Relaxed structures from a DFT study of an O vacancy near the interface of amorphous Al2O3 on amorphous SiO2

They can include metastable forms and reference structures, such as a clean host or a free molecule. Learned potentials proposed many of the starting structures, and made any amorphous part.

A periodic cell (Al52O147Si35, charge +2), relaxed in HSE06:
234
Lattice="11 0 0 0 11 0 0 0 24.3453" pbc="T T T"
Al 2.144 2.782 0.149
Al 5.675 1.304 0.2
O 2.833 6.398 0.24
O 3.502 9.377 0.201
O 0.549 2.112 0.253
Al 5.718 4.594 0.534
Si 8.48 5.214 0.547
Si 6.652 7.38 0.477
O 2.978 1.284 0.816
O 5.117 2.947 0.879
Al 10.177 2.975 0.888
Al 10.953 0.556 0.953
Al 9.573 7.762 1.199
O 5.642 6.355 1.339
O 7.793 8.247 1.327
O 9.435 1.434 1.398
O 7.291 4.392 1.408
Al 3.551 10.704 1.424
O 1.736 8.1 1.639
O 2.613 3.597 1.712
O 9.297 6.052 1.687
O 5.113 0.552 1.786
Al 3.858 2.376 2.022
Al 2.304 6.454 2
O 10.774 3.607 2.386
O 10.358 8.545 2.519
O 0.422 10.944 2.548
O 1.06 5.553 2.741
Al 8.419 1.235 2.792
Al 1.072 9.268 2.804
Al 7.258 9.097 2.925
O 7.369 10.856 2.867
Al 10.262 5.243 2.976
O 5.701 8.388 3.042
O 2.922 10.137 2.97
Al 1.454 3.734 3.093
Al 5.254 6.743 3.072
O 7.046 2.345 3.195
Al 7.216 4.134 3.234
O 3.512 6.473 3.305
Al 5.836 1.004 3.404
O 4.343 2.128 3.687
O 1.611 2.041 3.763
O 8.803 4.442 3.766
O 6.169 5.426 3.92
Al 0.269 0.963 4.044
O 9.524 1.382 4.107
O 8.311 8.387 4.101
O 10.178 6.31 4.346
Al 10.112 8.037 4.33
O 0.904 8.6 4.443
O 2.507 4.155 4.475
Al 3.711 10.353 4.573
O 5.415 10.859 4.678
Al 2.91 5.775 4.925
Al 3.019 2.434 4.996
Al 9.13 5.224 5.403
O 2.846 0.588 5.52
O 3.469 8.867 5.513
O 0.171 10.921 5.508
Al 9.373 2.321 5.608
O 10.902 3.127 5.551
O 4.345 5.681 5.846
Al 6.142 5.919 5.822
Al 7.829 8.208 5.826
O 7.913 6.374 5.946
Al 1.785 8.379 5.945
O 8.361 3.668 6.086
O 6.017 7.725 6.121
O 7.916 10.03 6.098
Al 6.453 0.034 6.211
O 1.941 6.659 6.208
O 9.787 8.354 6.175
O 6.574 1.7 6.435
Al 9.636 10.383 6.523
Al 1.537 0.177 6.62
O 3.466 2.971 6.664
O 10.289 5.465 6.738
Al 4.645 8.585 6.822
O 9.383 1.17 6.891
O 6.053 4.57 7.023
Al 10.989 3.908 7.088
Al 7.075 3.158 7.158
O 5.554 10.013 7.241
Al 4.295 4.516 7.307
O 1.654 9.538 7.332
O 1.233 1.463 7.743
O 1.554 4.254 7.704
Al 9.817 6.88 7.692
Al 1.831 5.955 7.994
O 10.133 10.419 8.24
Al 2.498 2.802 8.278
Al 10.483 1.284 8.414
O 10.103 3.097 8.405
O 3.557 5.843 8.364
O 0.419 6.973 8.51
O 8.731 8.103 8.512
O 3.94 8.751 8.459
O 8.678 5.677 8.731
O 7.321 3.275 8.944
O 4.237 3.535 8.944
Al 2.401 9.414 9.005
Al 5.684 9.582 8.981
Al 8.922 9.679 9.284
O 7.303 10.351 9.319
Al 8.941 4.03 9.361
Al 7.706 6.981 9.398
O 6.178 7.885 9.563
O 5.048 0.096 9.696
Al 5.79 3.619 9.841
O 1.884 2.744 9.949
O 2.416 10.893 9.942
O 1.73 5.484 10.119
O 10.818 1.014 10.218
Al 3.696 5.344 10.158
Al 0.65 6.912 10.302
O 1.871 8.238 10.281
O 5.574 5.267 10.375
Al 6.654 0.616 10.514
Al 1.566 1.252 10.837
O 8.276 1.214 10.897
O 9.761 4.172 10.889
O 9.489 9.867 10.891
O 5.89 2.385 11.103
O 7.732 6.734 11.122
O 3.975 6.889 11.084
Al 4.013 10.854 11.093
Si 9.625 0.415 11.247
Al 5.82 6.963 11.178
O 10.253 7.276 11.179
Al 1.477 3.97 11.267
Si 2.919 8.012 11.588
O 3.291 4.179 11.656
O 3.664 9.351 11.844
O 5.78 10.924 11.936
O 3.066 1.005 12.045
Si 8.995 7.078 12.148
O 0.916 2.391 12.2
O 7.573 3.961 12.195
Si 9.143 4.298 12.384
Si 6.417 2.952 12.591
O 0.88 5.007 12.56
O 1.962 7.397 12.705
O 5.941 7.814 12.691
O 10.151 0.655 12.751
O 9.211 5.758 13.041
O 8.503 8.243 13.14
Si 10.767 2.043 13.332
O 5.295 3.88 13.295
Si 3.694 4.051 13.254
O 9.708 3.224 13.413
Si 6.061 0.247 13.5
O 6.836 1.686 13.506
Si 1.637 6.019 13.531
Si 3.222 1.137 13.679
Si 6.988 8.404 13.745
O 3.098 2.721 13.975
O 3.064 5.344 13.998
O 6.832 9.998 14.116
O 4.624 0.525 14.174
O 2.1 0.246 14.403
O 0.71 6.488 14.736
O 0.175 1.824 14.87
O 6.837 7.61 15.141
Si 1.081 0.698 15.575
O 0.228 10.459 16.107
Si 0.076 6.528 16.198
O 9.894 5.428 16.357
O 10.518 8.006 16.549
Si 6.857 7.77 16.735
O 1.931 1.354 16.766
O 7.207 9.347 17.028
O 1.258 6.196 17.228
Si 10.774 9.427 17.258
O 7.818 6.639 17.361
O 5.449 7.318 17.378
O 8.141 1.129 17.483
Si 8.845 5.436 17.593
O 8.174 3.937 17.767
O 1.823 3.715 17.893
Si 7.97 10.508 17.876
O 3.226 8.337 17.978
O 9.47 9.968 18.021
Si 2.072 2.158 18.133
Si 1.938 5.26 18.321
O 3.488 5.716 18.399
Si 4.25 7.153 18.395
O 0.863 9.346 18.438
Si 8.165 2.46 18.464
O 3.549 1.931 18.778
O 9.68 5.938 18.892
Si 2.309 9.116 19.041
O 1.024 1.513 19.216
O 7.132 10.552 19.261
O 6.905 2.188 19.476
O 9.444 2.486 19.491
O 3.032 10.477 19.475
O 1.131 5.441 19.728
Si 3.614 0.874 20
O 4.679 7.359 19.976
Si 6.628 0.756 20.195
Si 10.614 5.791 20.183
O 2.245 8.179 20.371
O 5.078 0.674 20.57
Si 1.079 1.361 20.825
Si 9.753 3.085 20.965
O 9.908 4.653 21.058
Si 3.562 7.627 21.113
O 2.657 1.42 21.22
O 10.586 7.013 21.218
O 0.173 2.505 21.491
O 0.505 10.99 21.464
O 7.361 0.506 21.612
O 8.557 2.759 21.993
O 3.208 6.316 21.999
O 4.119 8.816 22.102
O 9.878 9.19 22.296
Si 10.713 7.827 22.577
Si 8.113 1.395 22.701
Si 10.592 10.55 22.708
O 1.262 8.119 22.918
O 9.465 0.626 23.155
Si 3.336 5.373 23.292
O 2.465 4.027 23.356
Si 4.743 9.468 23.402
O 4.892 5.052 23.487
O 5.128 10.996 23.528
O 5.882 8.431 23.929
O 7.225 1.719 23.999
O 7.52 6.219 24.038
O 10.086 7.294 23.98
O 9.411 4.135 24.244
O 0.368 10.359 24.15
Al 2.211 8.128 24.295

A periodic cell (Al52O147Si35, charge +2), relaxed in HSE06:
234
Lattice="11 0 0 0 11 0 0 0 24.3453" pbc="T T T"
Al 2.171 2.703 0.123
Al 6.058 3.76 0.076
Al 5.565 1.123 0.227
O 0.543 2.111 0.234
O 2.929 6.307 0.229
O 3.614 9.287 0.165
Si 6.732 7.486 0.427
Si 8.466 5.282 0.525
O 2.936 1.141 0.881
O 5.006 2.676 0.924
Al 10.19 3.01 0.875
Al 10.951 0.582 1.015
Al 9.604 7.795 1.201
O 7.238 4.392 1.284
O 5.677 6.715 1.329
O 7.858 8.368 1.327
O 9.409 1.478 1.382
Al 3.572 10.553 1.459
O 1.818 8.075 1.594
O 2.558 3.538 1.681
O 9.271 6.08 1.695
O 5.183 0.279 1.766
Al 2.369 6.422 1.99
Al 3.718 2.301 2.087
O 10.774 3.604 2.389
O 10.443 8.492 2.533
O 0.449 10.913 2.563
O 1.085 5.543 2.706
Al 8.442 1.285 2.821
Al 1.126 9.213 2.808
Al 10.261 5.248 2.946
O 7.429 10.882 2.915
Al 5.303 6.829 3.028
Al 7.31 9.112 2.969
O 2.935 10.051 3.009
O 7.023 2.361 3.122
Al 1.449 3.734 3.092
Al 7.173 4.174 3.147
O 3.553 6.485 3.302
O 5.763 8.458 3.309
Al 5.864 0.946 3.368
O 1.646 2.019 3.733
O 4.348 2.026 3.671
O 8.769 4.447 3.711
O 6.17 5.457 3.878
Al 0.313 0.931 4.063
O 9.574 1.385 4.108
O 8.4 8.396 4.111
O 10.221 6.268 4.343
Al 10.17 8 4.345
O 2.556 4.129 4.44
O 0.953 8.566 4.46
Al 3.766 10.305 4.597
O 5.447 10.87 4.703
Al 2.964 5.756 4.899
Al 3.042 2.397 5
Al 9.147 5.193 5.375
O 2.859 0.552 5.51
O 3.514 8.833 5.549
O 0.198 10.886 5.519
Al 9.425 2.287 5.628
O 10.965 3.079 5.558
O 4.375 5.649 5.846
Al 6.165 5.902 5.791
Al 7.856 8.177 5.821
O 7.937 6.345 5.895
Al 1.832 8.343 5.96
O 8.419 3.64 6.076
O 7.95 9.996 6.116
Al 6.49 0.013 6.22
O 1.98 6.619 6.198
O 6.067 7.686 6.205
O 9.832 8.305 6.199
O 6.636 1.677 6.447
Al 9.668 10.344 6.539
Al 1.567 0.14 6.631
O 3.492 2.945 6.656
O 10.31 5.438 6.722
O 9.423 1.135 6.903
Al 4.689 8.557 6.855
O 6.093 4.545 6.998
Al 0.019 3.892 7.085
Al 7.123 3.145 7.15
Al 4.336 4.49 7.299
O 1.689 9.504 7.346
O 5.579 10.005 7.254
O 1.584 4.226 7.709
Al 9.857 6.867 7.673
O 1.273 1.428 7.754
Al 1.872 5.927 7.972
Al 2.532 2.777 8.282
O 10.171 10.39 8.254
Al 10.521 1.259 8.42
O 10.137 3.074 8.403
O 3.593 5.817 8.364
O 0.462 6.941 8.498
O 8.77 8.08 8.521
O 3.978 8.734 8.487
O 8.71 5.657 8.718
O 7.355 3.261 8.94
O 4.273 3.505 8.933
Al 2.434 9.391 9.021
Al 5.717 9.57 8.992
Al 8.951 9.654 9.291
O 7.335 10.336 9.329
Al 8.975 4.014 9.355
Al 7.738 6.958 9.39
O 6.214 7.87 9.572
O 5.077 0.083 9.707
Al 5.823 3.601 9.834
O 1.921 2.718 9.957
O 2.445 10.87 9.959
O 1.767 5.457 10.127
O 10.847 0.995 10.226
Al 3.725 5.329 10.161
Al 0.685 6.882 10.288
O 1.901 8.212 10.292
O 5.601 5.248 10.372
Al 6.682 0.604 10.519
Al 1.595 1.229 10.848
O 8.304 1.2 10.903
O 9.786 4.151 10.888
O 9.515 9.847 10.898
O 5.921 2.376 11.106
O 7.768 6.707 11.117
O 4.008 6.867 11.096
Al 4.042 10.834 11.105
Si 9.65 0.394 11.248
Al 5.855 6.946 11.176
O 10.291 7.25 11.169
Al 1.511 3.948 11.271
Si 2.949 7.989 11.599
O 3.321 4.158 11.666
O 3.695 9.328 11.854
O 5.806 10.915 11.944
O 3.09 0.975 12.067
Si 9.033 7.057 12.137
O 0.944 2.367 12.21
O 7.6 3.954 12.206
Si 9.173 4.281 12.384
Si 6.442 2.946 12.595
O 0.906 4.984 12.56
O 1.997 7.379 12.723
O 5.984 7.805 12.687
O 10.173 0.631 12.753
O 9.248 5.742 13.038
O 8.549 8.229 13.126
Si 10.787 2.017 13.333
O 5.321 3.871 13.305
Si 3.718 4.033 13.264
O 9.737 3.206 13.415
Si 6.095 0.239 13.504
O 6.862 1.681 13.513
Si 1.655 5.997 13.534
Si 3.254 1.115 13.7
Si 7.037 8.401 13.731
O 3.13 2.7 13.989
O 3.077 5.319 14.013
O 6.885 9.995 14.106
O 4.66 0.504 14.19
O 2.141 0.232 14.447
O 0.706 6.464 14.726
O 0.171 1.774 14.873
O 6.893 7.623 15.137
Si 1.093 0.674 15.595
Si 0.035 6.536 16.168
O 0.289 10.419 16.163
O 9.845 5.447 16.344
O 10.446 8.01 16.489
Si 6.841 7.806 16.724
O 1.889 1.373 16.796
O 7.16 9.389 17.036
O 1.204 6.236 17.227
O 5.407 7.333 17.298
Si 10.741 9.387 17.268
O 7.792 6.7 17.408
O 8.119 1.174 17.476
Si 8.823 5.495 17.6
O 8.135 4.002 17.773
O 1.727 3.742 17.884
Si 7.946 10.55 17.866
O 3.213 8.344 17.991
O 9.444 9.996 17.996
Si 1.954 2.188 18.156
Si 1.895 5.286 18.299
O 3.456 5.711 18.336
Si 4.239 7.139 18.347
Si 8.082 2.516 18.441
O 0.767 9.154 18.492
O 3.402 1.948 18.846
O 9.696 6.016 18.872
Si 2.241 9.023 19.072
O 0.878 1.559 19.226
O 7.114 10.617 19.26
O 6.751 2.249 19.366
O 9.314 2.541 19.528
O 2.823 10.454 19.487
O 1.126 5.478 19.727
O 4.724 7.284 19.919
Si 3.44 0.832 20.011
Si 6.475 0.825 20.099
Si 10.621 5.887 20.175
O 2.296 8.054 20.383
O 4.938 0.616 20.468
Si 0.909 1.391 20.837
Si 9.684 3.208 20.953
O 9.86 4.769 21.035
Si 3.646 7.533 21.097
O 10.65 7.092 21.228
O 2.487 1.341 21.255
O 0.188 0.091 21.465
O 0.086 2.608 21.497
O 7.147 0.723 21.561
O 8.467 2.946 21.989
O 4.166 8.766 22.044
O 3.417 6.239 22.059
O 9.768 9.172 22.336
Si 7.925 1.595 22.611
Si 10.752 7.894 22.606
Si 10.309 10.617 22.727
O 1.308 8.224 22.921
O 9.123 0.668 23.149
O 2.639 3.917 23.343
Si 3.534 5.258 23.345
Si 4.818 9.424 23.325
O 5.142 10.977 23.391
O 5.081 4.848 23.56
O 6.879 2.126 23.823
O 6.086 8.537 23.759
O 7.644 6.357 23.999
O 10.214 7.309 24.02
O 0.105 10.429 24.136
O 9.397 4.17 24.25
Al 2.315 8.029 24.249

A periodic cell (Al52O147Si35, charge +1, net moment 1 μB), relaxed in HSE06:
234
Lattice="11 0 0 0 11 0 0 0 24.3453" pbc="T T T"
Al 5.675 1.219 0.145
Al 2.143 2.755 0.146
O 0.529 2.124 0.216
O 2.788 6.389 0.241
O 3.532 9.364 0.221
Si 6.705 7.461 0.43
Si 8.421 5.231 0.515
O 5.07 2.798 0.71
Al 5.497 4.568 0.822
Al 10.958 0.565 0.93
O 2.938 1.275 0.89
Al 10.162 2.995 0.865
Al 9.575 7.765 1.206
O 5.702 6.547 1.343
O 7.822 8.331 1.327
O 9.443 1.443 1.386
O 7.242 4.432 1.366
Al 3.549 10.707 1.449
O 1.736 8.1 1.645
O 5.168 0.415 1.729
O 2.545 3.606 1.694
O 9.272 6.056 1.664
Al 3.878 2.484 1.994
Al 2.294 6.443 2.008
O 10.741 3.616 2.379
O 10.364 8.54 2.53
O 0.409 10.944 2.533
Al 8.406 1.279 2.773
O 1.036 5.562 2.77
Al 1.074 9.27 2.802
Al 7.262 9.121 2.937
O 7.395 10.877 2.897
Al 10.207 5.241 2.964
O 2.903 10.128 2.987
Al 1.422 3.744 3.098
Al 5.262 6.801 3.061
O 7.012 2.358 3.165
Al 7.105 4.182 3.192
O 5.701 8.454 3.169
Al 5.834 0.969 3.336
O 3.503 6.533 3.313
O 4.306 2.051 3.637
O 1.565 2.059 3.798
O 8.721 4.455 3.754
Al 0.244 0.955 4.021
O 6.202 5.549 3.988
O 9.511 1.404 4.098
O 8.32 8.414 4.119
O 10.136 6.313 4.335
Al 10.107 8.042 4.325
O 2.538 4.156 4.447
O 0.892 8.614 4.447
Al 3.723 10.368 4.563
O 5.42 10.893 4.684
Al 2.929 5.784 4.889
Al 3.014 2.429 4.971
Al 9.093 5.237 5.389
O 2.848 0.594 5.524
O 10.87 3.182 5.537
O 3.466 8.889 5.52
O 0.16 10.93 5.5
Al 9.356 2.351 5.587
Al 6.137 5.958 5.834
Al 7.819 8.233 5.833
O 4.33 5.706 5.867
Al 1.786 8.395 5.929
O 7.924 6.409 6.008
O 8.35 3.689 6.109
O 7.905 10.052 6.12
Al 6.439 0.062 6.208
O 1.932 6.669 6.175
O 6.021 7.751 6.176
O 9.79 8.371 6.188
O 6.559 1.716 6.499
Al 9.629 10.404 6.513
Al 1.53 0.189 6.606
O 3.445 2.988 6.657
O 10.276 5.49 6.725
Al 4.637 8.614 6.822
O 9.389 1.195 6.873
O 6.041 4.601 7.045
Al 10.954 3.933 7.082
Al 7.063 3.188 7.174
O 5.534 10.048 7.247
Al 4.279 4.534 7.3
O 1.643 9.548 7.328
O 1.223 1.469 7.74
O 1.521 4.268 7.707
Al 9.794 6.911 7.652
Al 1.806 5.977 7.912
O 10.114 10.444 8.236
Al 2.474 2.82 8.266
Al 10.471 1.303 8.399
O 10.091 3.113 8.412
O 3.511 5.853 8.367
O 0.411 6.981 8.489
O 8.725 8.118 8.52
O 3.932 8.764 8.465
O 8.68 5.692 8.741
O 4.215 3.554 8.947
O 7.311 3.299 8.964
Al 2.384 9.417 8.996
Al 5.671 9.594 8.977
Al 8.908 9.696 9.274
O 7.288 10.362 9.327
Al 8.934 4.048 9.367
Al 7.702 6.993 9.396
O 6.171 7.896 9.57
O 5.03 0.102 9.704
Al 5.77 3.631 9.841
O 1.87 2.752 9.948
O 2.397 10.891 9.948
O 10.8 1.027 10.215
Al 3.659 5.348 10.152
O 1.701 5.481 10.17
Al 0.633 6.91 10.274
O 1.85 8.243 10.279
O 5.547 5.274 10.384
Al 6.636 0.622 10.516
Al 1.551 1.258 10.826
O 8.257 1.217 10.91
O 9.751 4.17 10.902
O 9.479 9.873 10.884
O 5.878 2.391 11.105
O 7.721 6.731 11.121
O 3.954 6.897 11.076
Al 3.991 10.848 11.092
Si 9.611 0.42 11.241
Al 5.8 6.965 11.167
O 10.25 7.269 11.182
Al 1.462 3.973 11.28
Si 2.894 8.011 11.585
O 3.281 4.173 11.664
O 3.632 9.352 11.858
O 5.766 10.918 11.938
O 3.062 1.015 12.039
Si 8.986 7.074 12.143
O 0.904 2.38 12.203
O 7.564 3.96 12.217
Si 9.135 4.295 12.396
Si 6.408 2.946 12.594
O 0.878 4.969 12.615
O 1.949 7.385 12.707
O 5.924 7.808 12.687
O 10.134 0.651 12.75
O 9.204 5.759 13.046
O 8.489 8.24 13.135
Si 10.755 2.035 13.334
O 5.286 3.865 13.308
Si 3.686 4.047 13.257
O 9.699 3.219 13.424
Si 6.046 0.239 13.499
O 6.827 1.676 13.507
Si 1.642 6.01 13.543
Si 3.21 1.137 13.672
Si 6.973 8.394 13.74
O 3.083 2.719 13.982
O 3.079 5.348 14.005
O 6.809 9.986 14.12
O 4.611 0.526 14.176
O 2.088 0.238 14.385
O 0.738 6.49 14.761
O 0.158 1.803 14.872
O 6.823 7.589 15.132
Si 1.077 0.68 15.567
O 0.239 10.434 16.107
Si 0.108 6.511 16.223
O 9.943 5.393 16.38
O 10.532 7.983 16.569
O 1.936 1.337 16.75
Si 6.882 7.739 16.727
O 7.26 9.312 17.004
O 1.291 6.192 17.256
O 7.848 6.598 17.326
Si 10.8 9.406 17.269
O 5.488 7.295 17.404
O 8.173 1.102 17.469
Si 8.882 5.413 17.606
O 8.22 3.91 17.784
O 1.896 3.7 17.868
Si 7.999 10.481 17.864
O 3.281 8.344 17.988
O 9.501 9.951 18.038
Si 2.11 2.137 18.116
Si 1.969 5.236 18.336
O 3.511 5.714 18.424
Si 4.285 7.146 18.422
O 0.901 9.324 18.434
Si 8.197 2.424 18.466
O 3.588 1.869 18.738
O 9.701 5.953 18.901
Si 2.338 9.085 19.059
O 1.057 1.521 19.206
O 7.134 10.518 19.228
O 6.928 2.152 19.462
O 9.464 2.42 19.501
O 3.03 10.449 19.533
O 1.131 5.361 19.73
Si 3.644 0.854 19.999
O 4.71 7.343 19.999
Si 6.659 0.717 20.185
Si 10.625 5.747 20.199
O 2.263 8.098 20.348
O 5.109 0.644 20.553
Si 1.122 1.377 20.819
Si 9.753 3.039 20.976
O 9.86 4.612 21.025
Si 3.573 7.572 21.135
O 2.702 1.462 21.195
O 10.644 6.937 21.265
O 0.198 2.506 21.482
O 0.583 10.994 21.455
O 7.417 0.441 21.578
O 8.573 2.69 22.009
O 3.251 6.245 21.998
O 4.093 8.769 22.116
O 9.971 9.169 22.242
Si 10.794 7.815 22.585
Si 8.148 1.308 22.705
Si 10.674 10.524 22.694
O 1.347 8.133 22.879
O 9.528 0.577 23.133
O 2.487 3.997 23.35
Si 3.359 5.348 23.337
O 5.045 0.02 23.404
Si 4.737 9.474 23.384
O 4.898 5.085 23.645
O 5.965 8.531 23.864
O 7.274 1.535 24.015
O 7.615 6.346 23.998
O 10.203 7.349 24.016
O 0.433 10.357 24.144
O 9.377 4.151 24.231
Al 2.227 8.131 24.31

A periodic cell (Al52O147Si35, charge +1, net moment 1 μB), relaxed in HSE06:
234
Lattice="11 0 0 0 11 0 0 0 24.3453" pbc="T T T"
O 0.616 2.263 0.081
Al 5.608 1.257 0.222
Al 2.304 2.667 0.195
O 2.848 6.325 0.255
O 3.574 9.293 0.272
Si 6.733 7.451 0.425
Si 8.49 5.232 0.523
Al 5.631 4.609 0.675
O 2.5 0.935 0.794
O 4.971 2.871 0.81
Al 10.23 2.949 0.821
Al 0.524 0.647 0.898
Al 9.616 7.774 1.219
O 5.72 6.494 1.321
O 7.848 8.294 1.338
O 9.652 1.382 1.363
O 7.281 4.429 1.369
Al 3.513 10.687 1.482
O 1.745 8.036 1.642
O 5.107 0.418 1.74
O 9.326 6.049 1.681
O 2.561 3.493 1.766
Al 2.318 6.4 2.014
Al 4.151 3.218 2.407
O 10.793 3.605 2.351
O 0.539 10.889 2.541
O 10.403 8.516 2.558
Al 8.507 1.223 2.655
Al 1.126 9.21 2.825
O 7.422 10.862 2.821
O 1.114 5.514 2.864
Al 7.302 9.11 2.929
Al 10.265 5.214 2.972
O 2.959 10.027 3.027
O 7.08 2.327 3.088
Al 5.309 6.768 3.05
Al 1.417 3.666 3.152
Al 7.205 4.136 3.186
O 5.756 8.408 3.172
Al 5.871 0.951 3.295
O 3.557 6.49 3.291
O 4.434 2.117 3.728
O 8.794 4.414 3.751
O 1.55 2.031 3.943
O 6.219 5.464 3.946
Al 0.266 0.859 3.996
O 9.55 1.365 4.06
O 8.356 8.418 4.123
O 2.745 4.085 4.333
O 10.174 6.29 4.341
Al 10.136 8.016 4.338
O 0.928 8.56 4.471
Al 3.786 10.281 4.579
O 5.469 10.863 4.654
Al 2.963 5.744 4.867
Al 3.082 2.348 5.01
Al 9.159 5.199 5.395
O 2.924 0.526 5.544
Al 9.383 2.382 5.502
O 10.817 3.367 5.459
O 3.506 8.814 5.546
O 0.194 10.875 5.495
Al 6.175 5.915 5.821
Al 7.845 8.205 5.83
O 4.362 5.686 5.852
O 7.943 6.369 5.941
Al 1.82 8.339 5.948
O 8.331 3.666 6.078
O 7.926 10.039 6.12
Al 6.451 0.035 6.202
O 1.952 6.603 6.167
O 6.058 7.707 6.2
O 9.8 8.342 6.203
O 6.551 1.681 6.537
Al 9.643 10.419 6.488
Al 1.565 0.149 6.597
O 3.455 2.976 6.668
O 9.462 1.228 6.798
O 10.277 5.513 6.77
Al 4.669 8.554 6.856
O 6.056 4.577 7.048
Al 10.957 3.955 7.078
Al 7.077 3.159 7.172
O 5.546 10.013 7.237
Al 4.298 4.529 7.303
O 1.665 9.512 7.335
O 1.242 1.459 7.703
O 1.532 4.251 7.696
Al 9.818 6.944 7.667
Al 1.818 5.957 7.939
O 10.098 10.47 8.215
Al 2.485 2.807 8.264
Al 10.489 1.311 8.369
O 10.098 3.116 8.394
O 3.533 5.855 8.36
O 0.438 7 8.496
O 8.729 8.129 8.528
O 3.95 8.752 8.489
O 8.678 5.702 8.749
O 7.327 3.293 8.962
O 4.226 3.561 8.951
Al 2.398 9.4 9.01
Al 5.675 9.604 8.98
Al 8.902 9.715 9.259
O 7.286 10.381 9.317
Al 8.942 4.056 9.358
Al 7.709 7.002 9.407
O 6.181 7.909 9.584
O 5.029 0.111 9.7
Al 5.789 3.639 9.835
O 1.879 2.742 9.939
O 2.399 10.883 9.947
O 1.714 5.477 10.138
O 10.808 1.033 10.193
Al 3.68 5.348 10.151
Al 0.644 6.911 10.284
O 1.862 8.238 10.302
O 5.563 5.282 10.38
Al 6.638 0.638 10.51
Al 1.555 1.252 10.824
O 8.264 1.225 10.901
O 9.761 4.172 10.891
O 9.485 9.88 10.864
O 5.883 2.4 11.1
O 7.729 6.741 11.132
O 3.963 6.89 11.095
Al 3.999 10.849 11.095
Si 9.619 0.427 11.221
Al 5.811 6.974 11.18
O 10.258 7.274 11.186
Al 1.47 3.971 11.267
Si 2.906 8.009 11.608
O 3.284 4.176 11.658
O 3.651 9.351 11.862
O 5.773 10.93 11.933
O 3.06 1.008 12.041
O 0.91 2.386 12.193
O 7.569 3.97 12.204
Si 8.995 7.079 12.151
Si 9.143 4.298 12.385
Si 6.411 2.96 12.589
O 0.88 4.991 12.58
O 10.148 0.649 12.728
O 1.961 7.395 12.738
O 5.937 7.816 12.702
O 9.214 5.757 13.044
O 8.502 8.24 13.15
Si 10.758 2.032 13.321
O 5.288 3.881 13.299
Si 3.686 4.05 13.254
O 9.703 3.216 13.409
Si 6.057 0.252 13.495
O 6.83 1.692 13.502
Si 1.63 6.008 13.548
Si 3.215 1.135 13.675
Si 6.986 8.408 13.753
O 3.091 2.719 13.975
O 3.064 5.339 14.008
O 6.833 10.007 14.111
O 4.62 0.527 14.172
O 2.098 0.241 14.398
O 0.699 6.452 14.76
O 0.149 1.79 14.858
O 6.825 7.631 15.158
Si 1.071 0.679 15.57
O 0.255 10.422 16.109
Si 0.034 6.524 16.209
O 9.857 5.419 16.383
O 10.445 8.003 16.501
O 1.898 1.361 16.756
Si 6.821 7.783 16.755
O 7.152 9.362 17.062
Si 10.738 9.401 17.246
O 1.204 6.245 17.27
O 7.783 6.652 17.378
O 5.408 7.316 17.377
O 8.074 1.151 17.484
Si 8.816 5.458 17.631
O 1.824 3.747 17.808
O 8.142 3.961 17.822
Si 7.936 10.531 17.889
O 3.217 8.376 18.004
O 9.442 9.998 17.974
Si 2.028 2.192 18.11
Si 1.896 5.268 18.324
O 3.438 5.745 18.417
Si 4.221 7.172 18.418
O 0.789 9.23 18.448
Si 8.084 2.467 18.492
O 3.496 1.933 18.754
O 9.669 6.01 18.898
Si 2.244 9.09 19.068
O 0.954 1.611 19.195
O 7.155 10.573 19.303
O 6.788 2.195 19.456
O 9.331 2.434 19.545
O 2.853 10.507 19.479
O 1.073 5.352 19.729
Si 3.518 0.875 19.98
O 4.671 7.359 19.99
Si 6.543 0.764 20.197
Si 10.576 5.772 20.205
O 2.24 8.134 20.383
O 4.985 0.584 20.483
Si 1.006 1.427 20.81
Si 9.644 3.086 21.003
O 9.751 4.661 21.007
Si 3.557 7.593 21.147
O 2.592 1.477 21.19
O 10.656 6.942 21.285
O 0.433 0.046 21.405
O 0.101 2.569 21.48
O 7.189 0.573 21.651
O 8.461 2.771 22.047
O 3.239 6.248 22.001
O 4.108 8.765 22.147
O 9.95 9.16 22.251
Si 10.8 7.831 22.602
Si 8.029 1.386 22.738
Si 10.562 10.572 22.682
O 1.357 8.107 22.916
O 9.375 0.584 23.047
Si 3.423 5.322 23.309
O 2.667 3.919 23.395
Si 4.742 9.478 23.422
O 4.999 0.041 23.468
O 4.996 5.122 23.536
O 5.996 8.539 23.88
O 7.634 6.316 24.008
O 10.2 7.335 24.023
O 7.2 1.638 24.091
O 0.372 10.4 24.078
O 9.408 4.135 24.238
Al 2.278 8.076 24.315
